Relaxed structures: amorphous Ni62B38

A learned potential made each cell by melting and quenching, and DFT then relaxed it at 0 K.

A cell of the glass, with its volume free (38 B and 62 Ni atoms), relaxed in r2SCAN:
100
Lattice="9.6012 0 0 0 9.6012 0 0 0 9.6012" pbc="T T T"
Ni 0.979 0.562 0.319
Ni 6.375 7.768 0.333
Ni 4.499 6.043 0.452
Ni 9.112 6.29 0.538
Ni 2.482 8.152 0.606
Ni 2.088 5.755 0.71
B 8.447 4.163 0.803
Ni 6.947 0.535 0.969
B 2.013 3.859 1.006
Ni 4.517 9.526 0.971
B 0.401 8.246 1.058
Ni 6.706 3.075 1.184
B 8.888 0.088 1.463
B 2.603 0.442 1.457
Ni 9.049 2.29 1.457
Ni 4.136 3.374 1.512
B 5.661 4.692 1.541
B 5.336 1.674 1.605
B 6.174 6.46 1.769
Ni 1.797 2.298 2.07
B 3.249 6.697 2.142
Ni 0.296 4.544 2.212
Ni 7.986 7.885 2.178
Ni 7.495 5.171 2.467
Ni 1.187 7.15 2.515
Ni 0.938 0.08 2.757
Ni 3.77 1.332 2.78
Ni 5.447 7.977 2.804
Ni 3.096 8.643 2.897
Ni 2.567 4.62 2.959
Ni 4.794 5.662 3.007
B 9.046 6.331 3.022
Ni 5.984 0.669 3.192
Ni 8.289 0.673 3.309
B 0.329 2.006 3.416
Ni 5.7 3.321 3.429
B 3.677 3.117 3.668
Ni 8.263 3.144 3.697
B 1.105 5.692 3.878
B 7.09 8.652 3.883
B 4.402 9.53 4.026
Ni 2.97 6.69 4.229
B 1.538 8.266 4.174
B 6.856 1.971 4.266
B 6.996 4.643 4.358
Ni 9.048 8.071 4.356
Ni 6.835 6.65 4.519
Ni 2.105 2.247 4.608
B 0.387 3.317 4.692
Ni 8.941 5.252 4.723
B 4.843 6.334 4.948
Ni 4.574 1.693 5.007
Ni 4.118 4.443 5.188
Ni 5.202 8.288 5.35
Ni 2.878 9.344 5.337
Ni 9.472 1.418 5.379
Ni 1.642 4.632 5.473
B 7.418 8.265 5.614
B 0.881 9.011 5.646
Ni 6.917 0.648 5.657
B 5.985 5.19 5.74
Ni 1.114 6.966 5.724
Ni 6.665 3.272 5.819
B 3.188 1.411 6.487
B 1.473 0.826 6.58
Ni 9.184 3.61 6.576
B 9.581 5.518 6.583
Ni 3.545 6.52 6.606
Ni 8.862 9.084 6.69
B 8.01 1.989 6.814
B 3.779 8.464 6.807
B 3.16 4.47 6.994
Ni 7.493 5.585 7.047
Ni 4.388 2.805 7.102
Ni 4.925 0.412 7.217
Ni 1.927 2.829 7.16
B 6.212 2.061 7.303
Ni 6.682 8.11 7.43
Ni 5.164 4.949 7.633
Ni 1.859 8.447 7.614
Ni 9.348 7.025 7.721
Ni 1.593 5.451 7.806
Ni 0.072 1.566 7.922
Ni 7.284 0.695 8.179
B 5.898 6.565 8.377
Ni 2.897 0.983 8.521
Ni 4.385 7.956 8.511
Ni 7.724 3.053 8.606
B 2.801 6.773 8.696
B 7.696 6.861 8.689
Ni 3.206 3.924 8.965
B 5.685 9.458 8.994
B 1.071 7.16 9.139
Ni 5.218 1.945 9.175
Ni 0.46 3.876 9.246
Ni 8.647 8.631 9.292
B 1.795 2.406 9.399
B 8.589 1.137 9.545
B 5.224 3.987 9.466
Ni 6.889 5.237 9.582

A cell of the glass, with its volume free (38 B and 62 Ni atoms), relaxed in r2SCAN:
100
Lattice="9.5801 0 0 0 9.5801 0 0 0 9.5801" pbc="T T T"
Ni 5.933 1.148 0.245
Ni 6.992 8.54 0.349
Ni 4.71 7.216 0.404
B 2.027 9.556 0.431
Ni 9.092 4.724 0.539
Ni 0.771 2.261 0.631
B 7.84 0.87 0.665
Ni 9.549 9.423 0.837
B 2.598 3.118 0.905
Ni 5.852 3.544 0.882
B 4.302 2.196 0.98
B 4.721 5.259 1.054
Ni 4.017 9.457 1.068
B 0.875 5.924 1.318
Ni 6.652 5.904 1.329
Ni 8.842 7.138 1.438
B 7.553 4.15 1.567
Ni 2.877 6.206 1.571
Ni 8.008 2.334 2.033
Ni 2.727 1.605 2.19
B 3.941 7.833 2.229
Ni 2.007 8.563 2.163
Ni 1.473 4.21 2.275
Ni 3.935 3.824 2.38
Ni 5.923 8.11 2.44
Ni 7.727 0.05 2.615
B 0.256 2.747 2.633
Ni 5.285 1.538 2.705
B 9.57 8.478 2.744
Ni 0.597 0.836 2.892
Ni 4.809 6.112 3.035
Ni 8.792 4.482 3.184
Ni 0.924 6.555 3.225
Ni 6.396 4.043 3.274
B 6.73 6.498 3.314
B 2.903 7.25 3.643
B 5.98 9.572 3.727
Ni 3.853 9.113 3.838
B 2.203 0.707 3.984
Ni 8.272 7.562 3.999
B 3.522 1.795 4.099
B 4.902 2.88 4.072
B 1.01 4.794 4.226
B 9.031 9.489 4.219
Ni 1.655 2.745 4.347
B 4.773 4.588 4.347
Ni 2.904 5.358 4.274
Ni 8.899 2.075 4.378
Ni 1.342 8.613 4.572
B 9.18 5.952 4.653
B 7.71 3.566 4.774
Ni 5.774 7.878 4.918
Ni 7.269 5.583 5.043
Ni 7.333 0.351 5.104
Ni 5.087 1.153 5.214
Ni 3.593 3.361 5.662
Ni 6.023 3.395 5.681
Ni 9.415 4.169 5.735
B 1.864 4.346 5.777
Ni 1.169 6.279 5.798
Ni 3.231 7.484 5.772
Ni 2.63 0.824 6.017
Ni 4.955 5.675 5.983
Ni 0.023 0.317 6.113
B 0.513 2.183 6.069
B 4.348 8.983 6.088
Ni 7.641 7.918 6.431
B 6.11 9.238 6.491
Ni 8.075 2.324 6.593
B 8.627 6.13 6.586
B 1.721 8.635 6.677
B 6.496 1.317 6.832
B 6.671 6.264 6.913
B 4.676 4.11 7.211
Ni 2.965 5.252 7.309
Ni 1.732 3.014 7.4
Ni 7.612 4.512 7.4
B 3.807 2.455 7.502
Ni 5.364 7.734 7.522
Ni 0.113 7.75 7.453
Ni 4.742 0.647 7.632
B 2.001 6.984 7.606
Ni 0.383 5.343 7.846
B 9.578 1.883 7.927
Ni 5.903 2.817 8.007
Ni 8.129 0.349 8.223
Ni 1.132 0.284 8.252
Ni 3.154 8.494 8.393
Ni 5.505 5.401 8.519
Ni 7.763 6.555 8.641
B 0.21 3.54 8.655
B 3.108 6.417 9.012
Ni 3.906 3.754 9.133
B 5.199 8.965 9.133
Ni 3.008 1.556 9.154
Ni 8.028 2.655 9.174
B 8.827 8.123 9.166
B 7.203 4.609 9.348
Ni 1.852 4.729 9.54
Ni 1.287 7.386 9.564

A cell of the glass, with its volume free (38 B and 62 Ni atoms), relaxed in r2SCAN:
100
Lattice="9.5582 0 0 0 9.5582 0 0 0 9.5582" pbc="T T T"
Ni 4.935 6.078 0.038
B 1.757 4.703 0.227
B 6.903 6.618 0.2
B 8.837 1.495 0.421
Ni 9.491 4.081 0.617
B 3.01 1.239 0.809
Ni 6.99 0.456 0.949
B 3.857 7.621 0.932
Ni 4.477 9.484 0.887
Ni 5.012 2.311 1.041
B 7.553 8.111 0.959
Ni 2.121 8.981 1.03
Ni 2.209 6.456 1.139
Ni 9.29 9.186 1.055
Ni 7.555 2.776 1.179
Ni 8.604 6.438 1.241
Ni 3.511 4.34 1.31
Ni 0.978 1.968 1.54
Ni 5.79 7.458 1.844
B 1.561 4.111 1.938
B 7.984 4.607 1.898
Ni 5.825 4.539 1.977
B 4.166 6.131 2.011
B 6.505 1.786 2.426
B 1.006 0.221 2.654
Ni 0.873 7.729 2.728
Ni 2.875 0.975 2.754
Ni 8.456 1.108 2.87
Ni 3.506 7.94 2.927
Ni 7.94 8.22 2.936
Ni 0.148 5.125 2.968
Ni 5.649 0.058 3.173
B 4.208 4.293 3.212
Ni 2.631 5.56 3.271
Ni 7.392 5.86 3.403
Ni 2.436 3.218 3.483
Ni 7.619 3.396 3.638
Ni 5.023 2.441 3.662
B 6.241 7.763 3.791
B 9.481 9.139 3.919
B 5.824 4.33 3.961
Ni 5 6.181 3.952
B 3.864 0.069 4.053
B 6.823 1.489 4.134
Ni 0.868 1.512 4.31
B 1.703 6.883 4.29
Ni 2.053 8.784 4.744
B 8.45 1.613 4.845
B 8.7 5.157 4.764
Ni 9.303 7.222 4.769
B 5.343 0.917 5.14
Ni 4.074 4.118 5.245
Ni 1.206 5.077 5.193
Ni 4.747 8.408 5.213
Ni 7.124 9.357 5.223
Ni 3.215 1.428 5.342
B 1.893 3.162 5.498
Ni 6.836 7.037 5.508
Ni 6.841 4.727 5.598
Ni 9.131 3.367 5.673
Ni 3.032 6.59 5.809
B 5.07 5.929 5.901
Ni 9.414 9.47 5.912
B 4.865 2.334 6.149
Ni 6.867 2.305 6.062
B 1.835 0.121 6.471
B 2.598 4.576 6.555
B 8.386 7.803 6.608
B 8.692 1.547 6.678
Ni 9.036 5.82 6.7
Ni 1.138 1.879 6.84
B 3.207 8.5 6.821
B 6.54 8.296 7.046
B 1.563 5.906 7.103
Ni 1.06 7.858 7.147
Ni 4.833 0.38 7.197
Ni 3.406 2.905 7.265
Ni 4.802 7.25 7.307
Ni 5.206 4.726 7.448
B 7.15 4.108 7.453
Ni 7.304 0.43 7.766
Ni 0.964 4.032 7.822
Ni 6.987 6.284 7.772
Ni 5.758 2.554 8.216
Ni 8.404 2.716 8.248
Ni 2.568 0.411 8.294
B 8.671 4.795 8.348
Ni 0.078 0.442 8.404
Ni 3.052 5.146 8.414
Ni 2.912 7.58 8.693
Ni 8.499 7.875 8.66
B 4.089 1.514 8.917
Ni 0.651 6.163 8.888
B 0.655 2.258 8.991
Ni 6.048 8.297 9.028
B 5.712 0.76 9.052
B 0.919 8.174 9.217
Ni 2.473 2.792 9.37
B 4.925 4.036 9.431
Ni 7.02 4.634 9.458

A cell of the glass, with its volume free (38 B and 62 Ni atoms), relaxed in r2SCAN:
100
Lattice="9.5531 0 0 0 9.5531 0 0 0 9.5531" pbc="T T T"
B 1.508 5.539 0.032
B 4.714 6.238 0.11
B 7.414 3.784 0.153
B 8.106 6.767 0.228
B 6.221 9.349 0.306
Ni 2.948 7.11 0.399
Ni 7.481 1.614 0.463
Ni 5.316 3.688 0.508
Ni 9.082 4.823 0.897
Ni 1.953 9.425 0.97
Ni 3.954 1.53 1.116
Ni 1.96 3.815 1.215
Ni 6.535 5.739 1.189
B 7.146 8.08 1.263
Ni 0.041 2.14 1.435
B 2.051 1.875 1.596
Ni 5.078 7.729 1.613
Ni 3.966 5.45 1.886
Ni 1.466 6.071 1.924
B 0.887 7.989 1.88
Ni 7.204 3.353 2.047
Ni 8.768 6.916 2.071
B 4.008 9.33 2.079
Ni 8.698 9.3 2.089
Ni 6.213 0.453 2.233
B 5.44 2.463 2.164
B 5.464 4.291 2.609
B 8.023 1.606 2.671
Ni 2.69 8.039 2.817
B 1.362 2.664 3.005
Ni 3.624 3.083 2.97
B 5.549 6.153 3.024
B 9.459 5.302 3.116
Ni 2.503 0.858 3.211
B 4.585 1.292 3.226
Ni 6.873 7.642 3.227
B 0.872 8.963 3.342
Ni 9.098 3.402 3.394
B 2.896 6.208 3.428
Ni 7.235 5.139 3.624
Ni 1.853 4.532 3.671
Ni 0.072 1.13 3.865
B 8.455 6.554 4.136
Ni 0.896 6.936 4.137
Ni 4.737 8.991 4.056
Ni 5.79 2.884 4.176
Ni 4.35 5.127 4.312
Ni 7.288 0.997 4.548
Ni 8.672 8.523 4.622
B 3.209 3.524 4.922
B 6.554 8.727 4.862
Ni 1.486 2.593 5.111
Ni 3.72 1.575 5.154
Ni 0.076 4.846 5.204
Ni 5.904 6.779 5.214
Ni 3.135 7.222 5.178
Ni 1.593 9.234 5.22
Ni 8.565 2.702 5.705
B 3.614 9.096 5.693
B 8.966 0.593 5.764
Ni 6.928 4.612 5.909
B 6.574 2.44 6.016
Ni 2.45 5.004 6.063
B 1.187 6.696 6.102
Ni 5.546 0.53 6.244
Ni 8.524 6.519 6.19
Ni 4.696 3.671 6.266
B 4.218 5.96 6.279
Ni 7.265 8.437 6.693
B 0.681 3.509 6.776
B 8.603 4.332 6.884
B 6.69 6.554 7.044
Ni 4.731 7.879 7.017
Ni 0.566 1.371 7.099
B 4.284 1.86 7.107
Ni 0.336 8.367 7.134
Ni 2.777 0.306 7.318
Ni 2.596 2.971 7.339
Ni 7.669 1.173 7.396
Ni 2.534 6.968 7.555
Ni 0.61 5.417 7.731
Ni 6.582 3.312 7.9
Ni 5.285 5.442 7.867
B 8.455 7.253 8.067
B 6.1 9.278 8.056
B 4.515 3.296 8.251
Ni 7.718 5.365 8.382
Ni 9.054 3.17 8.556
Ni 5.49 1.445 8.734
B 3.544 1.59 8.698
B 2.203 8.507 8.721
B 0.81 9.544 8.729
B 1.4 3.883 8.837
Ni 3.261 4.86 8.879
Ni 6.298 7.428 8.933
B 9.173 1.228 9.02
Ni 8.217 8.976 9.136
Ni 1.644 1.891 9.228
Ni 4.209 9.05 9.193
Ni 0.535 7.371 9.496

A cell of the glass, with its volume free (38 B and 62 Ni atoms), relaxed in r2SCAN:
100
Lattice="9.5679 0 0 0 9.5679 0 0 0 9.5679" pbc="T T T"
Ni 6.164 5.408 0.033
B 6.622 1.655 0.164
Ni 4.956 0.441 0.28
B 3.411 1.904 0.35
B 8.033 4.767 0.259
Ni 3.713 4.302 0.457
B 1.877 7.557 0.541
Ni 0.339 5.937 0.575
Ni 8.577 1.218 0.695
B 4.434 6.139 0.745
Ni 1.471 1.467 0.831
Ni 0.059 8.405 0.847
Ni 3.749 8.072 1.319
Ni 5.074 2.597 1.376
B 5.878 8.605 1.381
B 1.968 9.134 1.387
B 9.094 4.181 1.545
Ni 7.236 3.429 1.587
Ni 1.494 3.841 1.626
B 5.37 4.735 1.781
Ni 2.68 5.967 1.797
Ni 6.56 0.813 2.036
Ni 7.766 5.805 1.976
Ni 3.355 0.923 2.076
Ni 5.646 6.861 2.253
B 9.282 6.922 2.329
Ni 7.707 8.262 2.377
Ni 0.689 0.409 2.72
Ni 9.276 2.529 2.733
B 1.757 2.119 2.788
Ni 1.457 7.71 2.797
B 8.28 0.667 3.091
Ni 3.422 3.221 3.062
B 5.645 3.55 3.07
B 3.845 7.243 3.101
B 5.02 1.747 3.327
B 2.109 4.794 3.331
Ni 0.044 4.94 3.283
Ni 4.931 9.122 3.329
Ni 4.331 5.365 3.611
Ni 7.079 2.244 3.814
B 6.98 6.945 3.865
Ni 6.979 4.812 4.135
B 9.329 8.913 4.113
Ni 8.882 6.973 4.329
B 1.521 9.303 4.327
Ni 3.115 1.207 4.429
Ni 1.323 3.148 4.529
B 8.686 3.319 4.46
Ni 7.339 8.986 4.624
Ni 2.914 7.771 4.697
B 3.005 4.354 4.793
Ni 5.246 7.283 4.827
Ni 5.008 3.514 4.989
Ni 1.519 5.773 5.023
Ni 9.05 1.221 5.073
Ni 5.523 1.08 5.252
B 4.282 9.122 5.403
B 5.526 5.412 5.478
Ni 8.912 4.7 5.827
Ni 0.831 8.196 5.788
B 2.425 9.474 5.799
B 1.86 1.64 5.925
Ni 7.184 6.455 6.041
Ni 7.208 2.843 6.149
B 7.312 0.675 6.183
Ni 3.082 3.237 6.387
Ni 3.562 5.641 6.369
B 0 6.514 6.454
B 5.135 2.526 6.672
B 1.916 6.758 6.744
Ni 0.516 2.765 6.813
Ni 5.925 8.595 6.751
Ni 3.68 0.958 6.945
B 5.303 6.652 6.927
Ni 3.486 8.018 7.019
Ni 8.36 8.515 7.004
Ni 5.529 4.597 7.28
Ni 1.143 0.431 7.362
B 8.451 3.673 7.44
Ni 1.234 5.031 7.481
Ni 6.047 1.133 7.762
Ni 8.352 1.41 7.754
B 3.349 4.389 8.024
B 6.915 7.175 8.002
Ni 8.329 5.715 8.084
B 4.606 9.273 8.132
Ni 0.857 7.63 8.233
Ni 2.191 2.72 8.573
Ni 4.593 2.763 8.558
Ni 7.025 3.323 8.721
B 9.187 9.396 8.689
B 0.44 1.61 8.777
Ni 2.914 6.335 8.85
Ni 5.167 7.527 8.919
B 8.53 7.586 8.867
Ni 2.714 9.309 9.07
Ni 9.536 3.545 9.192
B 1.833 4.606 9.341
Ni 7.179 8.956 9.352

A cell of the glass, with its volume free (38 B and 62 Ni atoms), relaxed in r2SCAN:
100
Lattice="9.5858 0 0 0 9.5858 0 0 0 9.5858" pbc="T T T"
B 6.102 6.197 0.08
Ni 6.282 8.423 0.211
B 4.126 2.652 0.338
B 8.599 5.931 0.298
B 0.148 9.492 0.286
Ni 9.14 3.803 0.513
Ni 4.649 4.56 0.602
Ni 2.456 8.49 0.768
B 1.408 0.752 1.128
B 1.375 4.547 1.148
Ni 2.805 6.077 1.101
B 4.415 7.986 1.193
B 8.12 9.129 1.193
B 1.163 2.673 1.251
Ni 7.156 4.954 1.371
Ni 6.777 0.93 1.524
Ni 4.402 0.306 1.62
B 2.879 1.685 1.592
Ni 9.039 1.605 1.802
B 7.437 2.945 1.783
Ni 7.857 7.282 1.761
Ni 5.321 2.727 1.992
Ni 0.26 5.948 1.97
Ni 5.432 6.515 1.976
Ni 2.833 3.59 2.13
Ni 0.328 8.82 2.166
B 1.703 7.347 2.312
B 4.187 5.033 2.546
Ni 3.585 7.692 2.984
B 5.616 0.935 3.128
Ni 1.457 1.557 3.068
Ni 6.284 8.606 3.126
Ni 8.533 3.964 3.264
Ni 2.24 5.62 3.39
Ni 3.738 1.598 3.521
Ni 6.1 4.469 3.505
B 8.311 8.172 3.521
Ni 7.225 1.978 3.674
B 9.326 2.174 3.797
B 4.41 9.326 3.795
B 0.247 5.405 3.877
B 4.726 6.109 3.917
B 5.36 2.589 4.038
Ni 7.885 6.229 4.004
Ni 0.604 7.404 4.067
Ni 1.094 3.569 4.347
Ni 9.26 0.203 4.368
Ni 3.881 3.898 4.388
Ni 2.427 9.343 4.512
B 2.512 2.238 4.832
B 7.373 4.331 5.129
Ni 4.83 7.865 5.091
Ni 5.64 0.709 5.17
B 1.424 5.816 5.29
B 2.124 7.583 5.346
B 7.66 0.687 5.409
Ni 7.334 8.235 5.396
Ni 3.386 6.015 5.485
Ni 8.529 2.525 5.582
Ni 5.81 5.631 5.611
Ni 9.244 4.952 5.7
Ni 5.686 3.132 5.887
Ni 1.1 1.532 5.993
B 7.669 6.184 6.068
B 1.375 9.086 6.181
Ni 2.417 3.703 6.337
B 4.275 4.457 6.471
Ni 3.278 0.937 6.582
Ni 9.004 9.454 6.833
Ni 0.841 7.177 6.898
B 5.099 1.458 7.039
B 4.697 6.72 6.96
B 8.395 7.605 7.043
Ni 3.123 8.007 7.002
Ni 7.014 1.362 7.136
Ni 7.46 3.926 7.235
B 1.106 5.181 7.164
Ni 5.27 9.023 7.413
Ni 0.327 3.404 7.463
B 2.046 2.197 7.686
Ni 6.592 6.989 7.723
Ni 8.7 5.799 7.84
B 7.255 8.905 7.827
Ni 4.136 2.948 7.857
Ni 2.999 5.527 7.858
Ni 5.448 4.975 8.028
B 8.371 2.476 8.282
Ni 1.373 9.132 8.256
B 2.224 7.276 8.694
B 7.283 4.956 8.97
Ni 4.375 7.087 9.003
Ni 7.994 0.674 9.112
Ni 5.36 1.214 9.061
Ni 0.572 1.719 9.062
Ni 8.789 7.884 9.083
Ni 2.968 1.078 9.228
Ni 0.98 5.78 9.161
Ni 2.285 3.516 9.282
B 4.318 9.085 9.27
Ni 6.812 3.003 9.463
